Relaxed point defects in CsY2CuS4 (Cmcm)

Each is one defect in a periodic cell, named by the atoms that it adds and removes. Nearby atoms may have rearranged, and its site needn't be the most stable one. Unless it was free, the lattice is the bulk crystal's, which may come from another functional.

Y in place of one Cs atom (Cs9Cu10S40Y21, charge +2), loosely relaxed in r2SCAN:
80
Lattice="-10.0078 -7.0201 0 10.0078 -7.0201 0 0 0 13.8443" pbc="T T T"
S -8.014 -7.038 0.01
S 8.02 -7.024 0.016
Y 0.008 -12.099 0.825
Y -1.971 -5.229 0.79
Y 1.978 -5.233 0.79
Y -6.034 -5.128 0.823
Y 6.029 -5.127 0.822
S -1.978 -10.368 1.473
S 1.981 -10.361 1.476
S 0.005 -3.558 1.525
S -3.927 -3.543 1.486
S 3.928 -3.54 1.487
Cu -1.939 -11.556 3.448
Cu 1.945 -11.553 3.449
Cs -4.18 -8.511 3.368
Cs 4.181 -8.512 3.367
Cs -1.952 -1.472 3.43
Cs 1.96 -1.468 3.429
S 0.004 -12.816 3.456
S -1.875 -6.179 3.538
S 1.882 -6.181 3.54
S -6.075 -5.787 3.471
S 6.079 -5.786 3.47
Cu 0.005 -4.837 3.491
Cu -4.014 -4.718 3.475
Cu 4.021 -4.715 3.474
Y 0 -8.152 4.251
S -1.854 -10.128 5.298
S 1.861 -10.122 5.296
S 0.006 -3.48 5.432
S -3.98 -3.436 5.403
S 3.986 -3.433 5.402
Y 0.007 -12.068 6.026
Y -6.006 -5.116 6.046
Y 6.007 -5.118 6.048
Y -2.054 -5.089 6.106
Y 2.065 -5.084 6.106
S 0.01 -7.07 6.755
S -4.05 -6.986 6.916
S 4.048 -6.989 6.916
S -8.013 -6.947 6.885
S 8.022 -6.941 6.884
Y -6.023 -8.875 7.762
Y -2.042 -8.9 7.807
Y 2.047 -8.905 7.808
Y 6.029 -8.872 7.761
Y 0 -1.858 7.759
S -4 -10.603 8.329
S 4.007 -10.604 8.329
S 0.001 -10.594 8.351
S -1.99 -3.584 8.379
S 1.993 -3.583 8.381
Cu 0.003 -9.387 10.349
Cs -1.998 -12.572 10.369
Cs 2.001 -12.571 10.368
Cu -3.99 -9.397 10.357
Cu 3.997 -9.397 10.357
S -6.006 -8.225 10.377
S -2.001 -8.184 10.366
S 2.008 -8.186 10.366
S 6.012 -8.225 10.377
Cs -4.017 -5.541 10.376
Cs 0.001 -5.54 10.388
Cs 4.027 -5.543 10.377
Cu -1.993 -2.386 10.389
Cu 1.999 -2.385 10.389
S 0.003 -1.197 10.392
S 0.003 -10.621 12.339
S -4.005 -10.619 12.367
S 4.014 -10.618 12.368
S -1.983 -3.628 12.387
S 1.99 -3.623 12.388
Y -6.018 -8.929 13.003
Y -1.999 -8.921 12.991
Y 2.004 -8.922 12.992
Y 6.033 -8.927 13.004
Y -0.001 -1.906 13.019
S 0.002 -7.066 13.818
S 4.033 -7.051 13.84
S -4.026 -7.045 13.84

Y in place of one Cu atom (Cs10Cu9S40Y21, charge +2), relaxed in r2SCAN:
80
Lattice="-10.0078 -7.0201 0 10.0078 -7.0201 0 0 0 13.8443" pbc="T T T"
S -8.012 -7.023 0.007
S 0.002 -7.006 0.022
S 8.018 -7.027 0.005
Y -2.125 -5.176 0.631
Y 2.125 -5.175 0.628
Y 0 -12.14 0.849
Y -6.045 -5.119 0.842
Y 6.048 -5.121 0.84
S 0.003 -3.408 1.299
S -3.99 -3.44 1.448
S 3.991 -3.438 1.443
S -1.995 -10.426 1.474
S 1.995 -10.427 1.474
S 0.001 -12.871 3.461
Cu -1.983 -11.663 3.461
Cu 1.986 -11.663 3.462
Cs -4.054 -8.55 3.462
Cs 0.001 -8.568 3.461
Cs 4.058 -8.553 3.461
S -2.172 -5.9 3.46
S 2.174 -5.899 3.462
S -6.031 -5.838 3.462
S 6.034 -5.838 3.461
Cu -4.094 -4.612 3.47
Y 0.001 -4.643 3.461
Cu 4.096 -4.611 3.453
Cs -2.027 -1.439 3.46
Cs 2.03 -1.435 3.462
S -1.992 -10.428 5.449
S 1.998 -10.425 5.448
S -3.987 -3.439 5.479
S 3.992 -3.439 5.475
S 0.002 -3.408 5.624
Y 0.005 -12.141 6.073
Y -6.045 -5.12 6.082
Y 6.047 -5.119 6.081
Y -2.122 -5.176 6.293
Y 2.128 -5.177 6.292
S -8.013 -7.027 6.917
S -4.02 -7.027 6.939
S 0.002 -7.006 6.9
S 4.024 -7.03 6.941
S 8.016 -7.023 6.916
Y -5.998 -8.902 7.782
Y -1.99 -8.941 7.786
Y 1.991 -8.941 7.786
Y 6.002 -8.902 7.785
Y 0.001 -1.786 7.833
S -4.008 -10.616 8.394
S 0 -10.634 8.4
S 4.008 -10.615 8.394
S -1.987 -3.574 8.43
S 1.989 -3.574 8.427
Cs -2.015 -12.545 10.384
Cs 2.018 -12.546 10.384
Cu -3.996 -9.388 10.382
Cu 0.002 -9.392 10.383
Cu 3.999 -9.389 10.384
S -5.996 -8.184 10.382
S -1.998 -8.193 10.384
S 2.001 -8.193 10.384
S 5.999 -8.185 10.385
Cs 0.001 -5.552 10.384
Cs -4.016 -5.54 10.382
Cs 4.018 -5.54 10.384
Cu -2.007 -2.329 10.384
Cu 2.011 -2.329 10.383
S 0.002 -1.127 10.384
S -1.985 -3.573 12.339
S 1.99 -3.576 12.336
S -4.006 -10.614 12.373
S 0.003 -10.636 12.365
S 4.01 -10.616 12.374
Y 0.004 -1.787 12.934
Y -6.001 -8.904 12.981
Y -1.986 -8.943 12.981
Y 1.992 -8.943 12.981
Y 6.002 -8.903 12.985
S -4.022 -7.032 13.825
S 4.021 -7.028 13.827

Cu in place of one Y atom (Cs10Cu11S40Y19, charge -2), relaxed in r2SCAN:
80
Lattice="-10.0078 -7.0201 0 10.0078 -7.0201 0 0 0 13.8443" pbc="T T T"
S 0.002 -7.001 0
Cu 0.003 -10.786 0.677
Y -6.152 -5.189 0.822
Y -2.033 -5.156 0.819
Y 2.036 -5.156 0.819
Y 6.154 -5.191 0.821
S -2.008 -10.388 1.527
S 2.012 -10.387 1.528
S -4.053 -3.488 1.455
S 0.001 -3.459 1.459
S 4.055 -3.488 1.455
Cs -4.021 -8.498 3.447
Cs 4.025 -8.497 3.445
Cs -1.982 -1.452 3.398
Cs 1.987 -1.452 3.399
Cu -1.967 -11.689 3.497
Cu 1.972 -11.686 3.497
Cs 0.002 -8.51 3.49
S -2.002 -5.853 3.461
S 2.007 -5.853 3.462
S -6.019 -5.847 3.474
S 6.024 -5.847 3.474
Cu -4.007 -4.664 3.468
Cu 0.002 -4.656 3.466
Cu 4.012 -4.664 3.469
S 0.003 -12.872 3.572
S -2.018 -10.418 5.481
S 2.024 -10.416 5.482
S -3.997 -3.418 5.451
S 0.003 -3.418 5.451
S 4.003 -3.419 5.451
Y 0.004 -12.162 6.04
Y -6.015 -5.133 6.066
Y -2.003 -5.137 6.063
Y 2.009 -5.137 6.063
Y 6.021 -5.133 6.066
S -4.005 -7.018 6.92
S 0.002 -7.007 6.92
S 4.009 -7.019 6.921
S -7.992 -7.034 6.957
S 7.996 -7.033 6.956
Y -5.998 -8.913 7.77
Y -1.998 -8.908 7.786
Y 1.999 -8.909 7.787
Y 6.001 -8.912 7.77
Y 0.001 -1.891 7.771
S -3.995 -10.634 8.394
S 0.001 -10.6 8.41
S 3.997 -10.634 8.394
S -2.003 -3.614 8.381
S 2.005 -3.614 8.381
Cu 0.003 -9.301 10.341
Cs -1.974 -12.594 10.424
Cs 1.978 -12.594 10.424
Cu -3.976 -9.403 10.381
Cu 3.98 -9.402 10.381
S -5.992 -8.228 10.375
S -2.022 -8.152 10.373
S 2.027 -8.151 10.374
S 5.996 -8.229 10.375
Cs -4.028 -5.548 10.396
Cs 0.001 -5.54 10.389
Cs 4.033 -5.548 10.396
Cu -2.012 -2.397 10.38
Cu 2.019 -2.397 10.38
S 0.003 -1.219 10.389
S 0.003 -10.563 12.282
S -3.955 -10.655 12.361
S 3.96 -10.655 12.361
S -1.984 -3.619 12.374
S 1.99 -3.619 12.374
Y -5.989 -8.952 13.013
Y 5.995 -8.952 13.013
Y -1.987 -8.93 13.019
Y 1.993 -8.93 13.019
Y 0.002 -1.811 13.065
S -7.863 -7.182 13.794
S 7.868 -7.181 13.794
S -3.987 -7.043 13.834
S 3.99 -7.044 13.833
